Relaxed structures: Pm-3m SrTiO3(100) on Cmc21 Rb2Se3(010)

4 cells of SrTiO3(100) on 1 of Rb2Se3(010), with [001] along [100]; the film is strained by +1.0% and +0.1% in the plane and −0.1% along its normal. The learned potential PET-MAD placed the film on the substrate, for up to three pairs of terminations. DFT then relaxed up to 6 Å on each side of the interface, with the rest of the substrate held and the rest of the film rigid, and the same atoms of each slab alone.

The interface (60 O, 20 Rb, 30 Se, 20 Sr and 20 Ti atoms), relaxed in r2SCAN+rVV10:
150
Lattice="7.8077 0 0 0 7.8804 0 0 0 60.48" pbc="T T F"
Rb 3.898 7.725 7.901
Rb 7.802 2.422 7.985
Se 1.888 5.146 8.636
Se 5.915 5.154 8.634
Se 0.001 6.529 9.107
Se 3.9 2.616 9.973
Se 2.006 1.231 10.478
Se 5.792 1.229 10.484
Rb 3.905 6.131 11.268
Rb 7.804 3.982 11.467
Rb 0 0 13.139
Rb 3.904 2.221 13.358
Se 2.034 5.165 14.064
Se 5.774 5.165 14.064
Se 3.904 6.556 14.593
Se 0 2.616 15.409
Se 1.87 1.224 15.938
Se 5.938 1.224 15.938
Rb 0 6.161 16.644
Rb 3.904 3.94 16.863
Rb 3.904 0 18.548
Rb 0 2.221 18.767
Se 1.87 5.165 19.473
Se 5.938 5.165 19.473
Se 0 6.556 20.002
Se 3.904 2.616 20.819
Se 2.034 1.224 21.347
Se 5.774 1.224 21.347
Rb 3.904 6.161 22.053
Rb 0 3.94 22.272
Rb 0 0 23.957
Rb 3.904 2.221 24.176
Se 2.034 5.165 24.882
Se 5.774 5.165 24.882
Se 3.904 6.556 25.411
Se 0 2.616 26.227
Se 1.87 1.224 26.756
Se 5.938 1.224 26.756
Rb 0 6.161 27.462
Rb 3.904 3.94 27.681
Rb 3.913 0.056 29.37
Rb 0.01 2.183 29.58
Se 1.9 5.173 30.233
Se 5.929 5.173 30.234
Se 0.011 6.515 30.806
Se 3.941 2.63 31.773
Se 2.064 1.25 32.253
Se 5.804 1.226 32.26
Rb 0.013 3.722 32.84
Rb 3.908 6.471 32.751
Ti 1.888 1.135 35.034
Ti 5.776 1.139 35.036
O 0.06 1.238 35.042
O 3.957 1.279 35.111
O 1.931 3.291 35.116
O 5.934 3.287 35.113
O 0.028 5.267 35.115
O 2.03 7.168 35.064
O 5.832 7.168 35.071
O 3.933 5.185 35.164
Ti 1.949 5.118 35.281
Ti 5.862 5.115 35.282
Sr 0 3.104 36.949
Sr 3.901 3.105 36.918
Sr 7.8 7.169 36.928
O 1.969 1.243 36.996
O 5.914 1.246 36.998
Sr 3.896 7.161 36.964
O 1.959 5.228 37.066
O 5.904 5.221 37.066
Ti 1.95 1.181 38.956
O 3.93 1.165 38.953
Ti 5.863 1.18 38.954
O 0.026 1.351 38.974
O 2.068 3.232 38.97
O 5.785 3.232 38.971
O 0.026 5.1 39.006
Ti 1.941 5.119 39.024
Ti 5.842 5.121 39.024
O 3.93 5.292 38.99
O 1.884 7.17 38.983
O 5.971 7.17 38.982
O 1.97 1.234 40.919
O 5.874 1.234 40.919
Sr 0.018 3.204 40.919
Sr 3.922 3.204 40.919
O 1.97 5.174 40.919
O 5.874 5.174 40.919
Sr 0.018 7.144 40.919
Sr 3.922 7.144 40.919
O 0.018 1.234 42.868
Ti 1.97 1.234 42.868
O 3.922 1.234 42.868
Ti 5.874 1.234 42.868
O 1.97 3.204 42.868
O 5.874 3.204 42.868
O 0.018 5.174 42.868
Ti 1.97 5.174 42.868
O 3.922 5.174 42.868
Ti 5.874 5.174 42.868
O 1.97 7.144 42.868
O 5.874 7.144 42.868
O 1.97 1.234 44.817
O 5.874 1.234 44.817
Sr 0.018 3.204 44.817
Sr 3.922 3.204 44.817
O 1.97 5.174 44.817
O 5.874 5.174 44.817
Sr 0.018 7.144 44.817
Sr 3.922 7.144 44.817
O 0.018 1.234 46.766
Ti 1.97 1.234 46.766
O 3.922 1.234 46.766
Ti 5.874 1.234 46.766
O 1.97 3.204 46.766
O 5.874 3.204 46.766
O 0.018 5.174 46.766
Ti 1.97 5.174 46.766
O 3.922 5.174 46.766
Ti 5.874 5.174 46.766
O 1.97 7.144 46.766
O 5.874 7.144 46.766
Sr 0.021 3.207 48.649
Sr 3.925 3.207 48.649
Sr 0.021 7.147 48.649
Sr 3.925 7.147 48.649
O 1.968 1.231 48.694
O 5.872 1.231 48.694
O 1.968 5.171 48.694
O 5.872 5.171 48.694
O 0.017 1.231 50.654
Ti 1.972 1.239 50.702
O 3.92 1.231 50.654
Ti 5.876 1.239 50.702
O 1.969 3.201 50.658
O 5.873 3.201 50.658
O 0.017 5.172 50.654
Ti 1.972 5.179 50.702
O 3.92 5.172 50.654
Ti 5.876 5.179 50.702
O 1.969 7.141 50.658
O 5.873 7.141 50.658
Sr 0.024 3.21 52.378
Sr 3.927 3.21 52.378
Sr 0.024 7.15 52.378
Sr 3.927 7.15 52.378
O 1.965 1.229 52.594
O 5.869 1.229 52.594
O 1.965 5.169 52.594
O 5.869 5.169 52.594

The strained slab of Pm-3m SrTiO3(100) alone (60 O, 20 Sr and 20 Ti atoms), relaxed in r2SCAN+rVV10:
100
Lattice="7.8077 0 0 0 7.8804 0 0 0 30.72" pbc="T T F"
O 0.056 1.188 6.619
O 3.96 1.188 6.619
O 1.999 3.142 6.649
O 5.903 3.142 6.649
O 0.056 5.128 6.619
O 3.96 5.128 6.619
O 1.999 7.082 6.649
O 5.902 7.082 6.649
Ti 1.931 1.313 6.709
Ti 5.835 1.313 6.709
Ti 1.931 5.253 6.709
Ti 5.835 5.253 6.709
Sr 0.013 3.245 8.437
Sr 3.917 3.245 8.437
Sr 0.013 7.185 8.437
Sr 3.917 7.185 8.437
O 1.98 1.207 8.546
O 5.884 1.207 8.546
O 1.98 5.147 8.546
O 5.884 5.147 8.546
O 0.013 1.21 10.5
O 3.917 1.21 10.499
Ti 1.992 1.289 10.51
Ti 5.896 1.289 10.51
O 1.965 3.179 10.5
O 5.869 3.179 10.5
O 0.013 5.15 10.499
O 3.917 5.15 10.5
Ti 1.992 5.229 10.51
Ti 5.896 5.229 10.51
O 1.965 7.119 10.5
O 5.869 7.119 10.5
O 1.974 1.236 12.433
O 5.878 1.236 12.433
Sr 0.022 3.206 12.433
Sr 3.926 3.206 12.433
O 1.974 5.176 12.433
O 5.878 5.176 12.433
Sr 0.022 7.146 12.433
Sr 3.926 7.146 12.433
O 0.022 1.236 14.382
Ti 1.974 1.236 14.382
O 3.926 1.236 14.382
Ti 5.878 1.236 14.382
O 1.974 3.206 14.382
O 5.878 3.206 14.382
O 0.022 5.176 14.382
Ti 1.974 5.176 14.382
O 3.926 5.176 14.382
Ti 5.878 5.176 14.382
O 1.974 7.146 14.382
O 5.878 7.146 14.382
O 1.974 1.236 16.331
O 5.878 1.236 16.331
Sr 0.022 3.206 16.331
Sr 3.926 3.206 16.331
O 1.974 5.176 16.331
O 5.878 5.176 16.331
Sr 0.022 7.146 16.331
Sr 3.926 7.146 16.331
O 0.022 1.236 18.28
Ti 1.974 1.236 18.28
O 3.926 1.236 18.28
Ti 5.878 1.236 18.28
O 1.974 3.206 18.28
O 5.878 3.206 18.28
O 0.022 5.176 18.28
Ti 1.974 5.176 18.28
O 3.926 5.176 18.28
Ti 5.878 5.176 18.28
O 1.974 7.146 18.28
O 5.878 7.146 18.28
O 1.973 1.233 20.208
O 5.877 1.233 20.208
Sr 0.025 3.209 20.163
Sr 3.929 3.209 20.163
O 1.973 5.173 20.208
O 5.877 5.173 20.208
Sr 0.025 7.149 20.163
Sr 3.929 7.149 20.163
O 0.021 1.233 22.168
Ti 1.977 1.241 22.216
O 3.925 1.233 22.168
Ti 5.881 1.241 22.216
O 1.974 3.203 22.172
O 5.877 3.203 22.172
O 0.021 5.173 22.168
Ti 1.977 5.181 22.216
O 3.925 5.173 22.168
Ti 5.881 5.181 22.216
O 1.974 7.143 22.172
O 5.877 7.143 22.172
Sr 0.028 3.211 23.892
Sr 3.932 3.211 23.892
Sr 0.028 7.152 23.892
Sr 3.932 7.152 23.892
O 1.97 1.23 24.108
O 5.874 1.23 24.108
O 1.97 5.171 24.108
O 5.874 5.171 24.108

The interface (60 O, 20 Rb, 30 Se, 20 Sr and 20 Ti atoms), relaxed in r2SCAN+rVV10:
150
Lattice="7.8077 0 0 0 7.8804 0 0 0 60.48" pbc="T T F"
Rb 3.898 7.725 7.684
Rb 7.802 2.422 7.768
Se 1.888 5.146 8.418
Se 5.915 5.154 8.416
Se 0.001 6.529 8.889
Se 3.9 2.616 9.756
Se 2.006 1.231 10.26
Se 5.792 1.229 10.267
Rb 3.905 6.131 11.051
Rb 7.804 3.982 11.25
Rb 0 0 12.922
Rb 3.904 2.221 13.141
Se 2.034 5.165 13.847
Se 5.774 5.165 13.847
Se 3.904 6.556 14.376
Se 0 2.616 15.192
Se 1.87 1.224 15.721
Se 5.938 1.224 15.721
Rb 0 6.161 16.427
Rb 3.904 3.94 16.646
Rb 3.904 0 18.331
Rb 0 2.221 18.55
Se 1.87 5.165 19.256
Se 5.938 5.165 19.256
Se 0 6.556 19.785
Se 3.904 2.616 20.601
Se 2.034 1.224 21.13
Se 5.774 1.224 21.13
Rb 3.904 6.161 21.836
Rb 0 3.94 22.055
Rb 0 0 23.739
Rb 3.904 2.221 23.959
Se 2.034 5.165 24.665
Se 5.774 5.165 24.665
Se 3.904 6.556 25.194
Se 0 2.616 26.01
Se 1.87 1.224 26.539
Se 5.938 1.224 26.539
Rb 0 6.161 27.245
Rb 3.904 3.94 27.464
Rb 3.902 0.059 29.186
Rb 7.805 2.155 29.373
Se 1.88 5.169 30.035
Se 5.921 5.17 30.035
Se 7.805 6.545 30.58
Se 3.899 2.549 31.589
Se 2.006 1.174 32.09
Se 5.791 1.173 32.089
Rb 7.801 3.831 32.613
Rb 3.897 6.28 32.588
O 3.886 3.289 35.332
O 7.792 3.265 35.293
O 3.89 6.988 35.293
O 7.789 6.999 35.317
Sr 1.944 1.193 35.418
Sr 5.835 1.19 35.416
Sr 1.938 5.132 35.615
Sr 5.839 5.132 35.615
O 3.891 1.192 37.166
O 7.788 1.196 37.172
Ti 3.889 3.152 37.202
Ti 7.792 3.153 37.219
Ti 3.889 7.106 37.217
Ti 7.792 7.113 37.197
O 1.932 3.149 37.257
O 5.844 3.156 37.256
O 3.884 5.141 37.338
O 7.795 5.13 37.324
O 1.939 7.12 37.25
O 5.837 7.113 37.254
Sr 1.937 1.192 39.243
Sr 5.839 1.192 39.243
O 3.888 3.13 39.211
O 7.791 3.13 39.203
O 3.887 7.144 39.204
O 7.792 7.136 39.208
Sr 1.935 5.133 39.258
Sr 5.84 5.133 39.257
O 3.888 1.194 41.141
O 7.791 1.194 41.141
O 1.936 3.164 41.141
Ti 3.888 3.164 41.141
O 5.84 3.164 41.141
Ti 7.791 3.164 41.141
O 3.888 5.134 41.141
O 7.791 5.134 41.141
O 1.936 7.104 41.141
Ti 3.888 7.104 41.141
O 5.84 7.104 41.141
Ti 7.791 7.104 41.141
Sr 1.936 1.194 43.09
Sr 5.84 1.194 43.09
O 3.888 3.164 43.09
O 7.791 3.164 43.09
Sr 1.936 5.134 43.09
Sr 5.84 5.134 43.09
O 3.888 7.104 43.09
O 7.791 7.104 43.09
O 3.888 1.194 45.039
O 7.791 1.194 45.039
O 1.936 3.164 45.039
Ti 3.888 3.164 45.039
O 5.84 3.164 45.039
Ti 7.791 3.164 45.039
O 3.888 5.134 45.039
O 7.791 5.134 45.039
O 1.936 7.104 45.039
Ti 3.888 7.104 45.039
O 5.84 7.104 45.039
Ti 7.791 7.104 45.039
Sr 1.936 1.194 46.988
Sr 5.84 1.194 46.988
O 3.888 3.164 46.988
O 7.791 3.164 46.988
Sr 1.936 5.134 46.988
Sr 5.84 5.134 46.988
O 3.888 7.104 46.988
O 7.791 7.104 46.988
O 0.004 1.21 48.919
O 3.907 1.21 48.919
Ti 3.845 3.135 48.905
Ti 7.748 3.135 48.905
O 1.956 3.18 48.924
O 5.86 3.18 48.924
O 0.004 5.15 48.919
O 3.907 5.15 48.919
O 1.956 7.12 48.924
Ti 3.845 7.076 48.905
O 5.86 7.12 48.924
Ti 7.748 7.076 48.905
O 0.001 3.158 50.867
O 3.905 3.158 50.867
O 0.001 7.098 50.867
O 3.905 7.098 50.867
Sr 1.911 1.214 50.97
Sr 5.815 1.214 50.97
Sr 1.911 5.154 50.97
Sr 5.815 5.154 50.97
Ti 3.84 3.24 52.703
Ti 7.744 3.24 52.703
Ti 3.84 7.18 52.703
Ti 7.744 7.18 52.703
O 0.014 1.138 52.78
O 3.917 1.138 52.78
O 1.976 3.121 52.803
O 5.88 3.121 52.803
O 0.014 5.078 52.78
O 3.917 5.078 52.78
O 1.976 7.061 52.803
O 5.88 7.061 52.803

The strained slab of Pm-3m SrTiO3(100) alone (60 O, 20 Sr and 20 Ti atoms), relaxed in r2SCAN+rVV10:
100
Lattice="7.8077 0 0 0 7.8804 0 0 0 30.72" pbc="T T F"
O 3.885 3.166 6.61
O 7.789 3.166 6.61
O 3.885 7.106 6.61
O 7.789 7.106 6.61
Sr 1.93 1.196 6.83
Sr 5.834 1.196 6.83
Sr 1.93 5.136 6.83
Sr 5.834 5.136 6.83
Ti 3.881 3.166 8.508
Ti 7.785 3.166 8.508
Ti 3.881 7.106 8.508
Ti 7.785 7.106 8.508
O 3.884 1.196 8.551
O 7.788 1.196 8.551
O 1.932 3.166 8.553
O 5.836 3.166 8.553
O 3.884 5.136 8.551
O 7.788 5.136 8.551
O 1.932 7.106 8.553
O 5.836 7.106 8.553
O 3.884 3.166 10.508
O 7.788 3.166 10.508
O 3.884 7.106 10.508
O 7.788 7.106 10.508
Sr 1.931 1.196 10.557
Sr 5.835 1.196 10.557
Sr 1.931 5.136 10.557
Sr 5.835 5.136 10.557
O 3.884 1.196 12.443
O 7.788 1.196 12.443
O 1.932 3.166 12.443
Ti 3.884 3.166 12.443
O 5.836 3.166 12.443
Ti 7.788 3.166 12.443
O 3.884 5.136 12.443
O 7.788 5.136 12.443
O 1.932 7.106 12.443
Ti 3.884 7.106 12.443
O 5.836 7.106 12.443
Ti 7.788 7.106 12.443
Sr 1.932 1.196 14.393
Sr 5.836 1.196 14.393
O 3.884 3.166 14.393
O 7.788 3.166 14.393
Sr 1.932 5.136 14.393
Sr 5.836 5.136 14.393
O 3.884 7.106 14.393
O 7.788 7.106 14.393
O 3.884 1.196 16.342
O 7.788 1.196 16.342
O 1.932 3.166 16.342
Ti 3.884 3.166 16.342
O 5.836 3.166 16.342
Ti 7.788 3.166 16.342
O 3.884 5.136 16.342
O 7.788 5.136 16.342
O 1.932 7.106 16.342
Ti 3.884 7.106 16.342
O 5.836 7.106 16.342
Ti 7.788 7.106 16.342
Sr 1.932 1.196 18.291
Sr 5.836 1.196 18.291
O 3.884 3.166 18.291
O 7.788 3.166 18.291
Sr 1.932 5.136 18.291
Sr 5.836 5.136 18.291
O 3.884 7.106 18.291
O 7.788 7.106 18.291
O 0 1.212 20.222
O 3.904 1.212 20.222
Ti 3.841 3.137 20.207
Ti 7.745 3.137 20.207
O 1.953 3.182 20.226
O 5.856 3.182 20.226
O 0 5.152 20.222
O 3.904 5.152 20.222
O 1.953 7.122 20.226
Ti 3.841 7.078 20.207
O 5.856 7.122 20.226
Ti 7.745 7.078 20.207
O 3.902 3.16 22.17
O 7.805 3.16 22.17
O 3.902 7.1 22.17
O 7.805 7.1 22.17
Sr 1.907 1.216 22.273
Sr 5.811 1.216 22.273
Sr 1.907 5.156 22.273
Sr 5.811 5.156 22.273
Ti 3.836 3.242 24.006
Ti 7.74 3.242 24.006
Ti 3.836 7.182 24.006
Ti 7.74 7.182 24.006
O 0.01 1.14 24.083
O 3.914 1.14 24.083
O 1.972 3.123 24.105
O 5.876 3.123 24.105
O 0.01 5.08 24.083
O 3.914 5.08 24.083
O 1.972 7.063 24.105
O 5.876 7.063 24.105
